Relaxed crystal structures

NF3 (R3m), relaxed in rev-vdW-DF2:
{"group": "R3m", "cell": {"a": 5.167, "c": 8.474}, "sites": [["N", "3a", 0, 0, 0.078], ["F", "9b", -0.1402, 0.1402, 0.0042]]}

OF2 (Aea2), relaxed in rev-vdW-DF2:
{"group": "Aea2", "cell": {"a": 5.731, "b": 6.144, "c": 5.436}, "sites": [["O", "4a", 0, 0, 0], ["F", "8b", 0.1102, 0.1514, 0.1613]]}

OF2 (Aea2), relaxed in r2SCAN:
{"group": "Aea2", "cell": {"a": 5.506, "b": 6.365, "c": 5.397}, "sites": [["O", "4a", 0, 0, 0], ["F", "8b", 0.1093, 0.1461, 0.1612]]}

NOF3 (R3m), relaxed in rev-vdW-DF2:
{"group": "R3m", "cell": {"a": 6.052, "c": 7.459}, "sites": [["N", "3a", 0, 0, 0.0676], ["O", "3a", 0, 0, 0.2227], ["F", "9b", -0.1241, 0.1241, -0.0237]]}

NF3 (Fd-3), relaxed in rev-vdW-DF2:
{"group": "Fd-3", "origin": 1, "cell": {"a": 13.292}, "sites": [["N", "32e", -0.1457, -0.1457, -0.1457], ["F", "96g", 0.185, 0.1193, -0.0516]]}

NF3 (P213), relaxed in rev-vdW-DF2:
{"group": "P2_13", "cell": {"a": 6.278}, "sites": [["N", "4a", 0.0122, 0.0122, 0.0122], ["F", "12b", -0.1971, 0.0825, -0.0211]]}

NF3 (I-43m), relaxed in rev-vdW-DF2:
{"group": "I-43m", "cell": {"a": 8.36}, "sites": [["N", "8c", 0.1396, 0.1396, 0.1396], ["F", "24g", 0.2439, 0.2439, 0.0599]]}

NF3 (I-43m), relaxed in rev-vdW-DF2:
{"group": "I-43m", "cell": {"a": 8.029}, "sites": [["N", "8c", 0.1563, 0.1563, 0.1563], ["F", "24g", 0.1374, 0.1374, 0.3287]]}

NF3 (Pa-3), relaxed in rev-vdW-DF2:
{"group": "Pa-3", "cell": {"a": 7.937}, "sites": [["N", "8c", 0.1572, 0.1572, 0.1572], ["F", "24d", 0.24, 0.0592, 0.0358]]}

NF3 (R3c), relaxed in rev-vdW-DF2:
{"group": "R3c", "cell": {"a": 4.841, "c": 18.419}, "sites": [["N", "6a", 0, 0, 0], ["F", "18b", 0.0205, 0.2689, 0.4661]]}

NF3 (P-3), relaxed in rev-vdW-DF2:
{"group": "P-3", "cell": {"a": 4.827, "c": 6.065}, "sites": [["N", "2d", "2/3", "1/3", 0.3298], ["F", "6g", 0.6904, 0.6044, 0.2271]]}
